Relaxed crystal structures

Zr2BN (I41/amd), relaxed in r2SCAN:
{"group": "I4_1/amd", "origin": 1, "cell": {"a": 4.734, "c": 9.477}, "sites": [["B", "4a", 0, 0, 0], ["N", "4b", 0, 0, 0.5], ["Zr", "8e", 0, 0, 0.2562]]}

Zr5BN4 (R-3m), relaxed in r2SCAN:
{"group": "R-3m", "cell": {"a": 3.291, "c": 40.216}, "sites": [["B", "3a", 0, 0, 0], ["Zr", "3b", 0, 0, 0.5], ["Zr", "6c", 0, 0, 0.1016], ["Zr", "6c", 0, 0, 0.2988], ["N", "6c", 0, 0, 0.1999], ["N", "6c", 0, 0, 0.4035]]}
